Relaxed crystal structures

SrSc4Pt5 (P4/mmm), relaxed in r2SCAN:
{"group": "P4/mmm", "cell": {"a": 3.335, "c": 17.026}, "sites": [["Sr", "1a", 0, 0, 0], ["Sc", "2g", 0, 0, 0.2151], ["Sc", "2g", 0, 0, 0.4058], ["Pt", "1d", 0.5, 0.5, 0.5], ["Pt", "2h", 0.5, 0.5, 0.1337], ["Pt", "2h", 0.5, 0.5, 0.3161]]}

Sc4MgPt5 (P4/mmm), relaxed in r2SCAN:
{"group": "P4/mmm", "cell": {"a": 3.271, "c": 16.172}, "sites": [["Mg", "1a", 0, 0, 0], ["Sc", "2g", 0, 0, 0.1926], ["Sc", "2g", 0, 0, 0.3973], ["Pt", "1d", 0.5, 0.5, 0.5], ["Pt", "2h", 0.5, 0.5, 0.0961], ["Pt", "2h", 0.5, 0.5, 0.2952]]}

ScPt2In2 (P-3m1), relaxed in r2SCAN:
{"group": "P-3m1", "cell": {"a": 4.585, "c": 5.5}, "sites": [["Sc", "1a", 0, 0, 0], ["Pt", "2d", "1/3", "2/3", 0.1565], ["In", "2d", "1/3", "2/3", 0.6493]]}
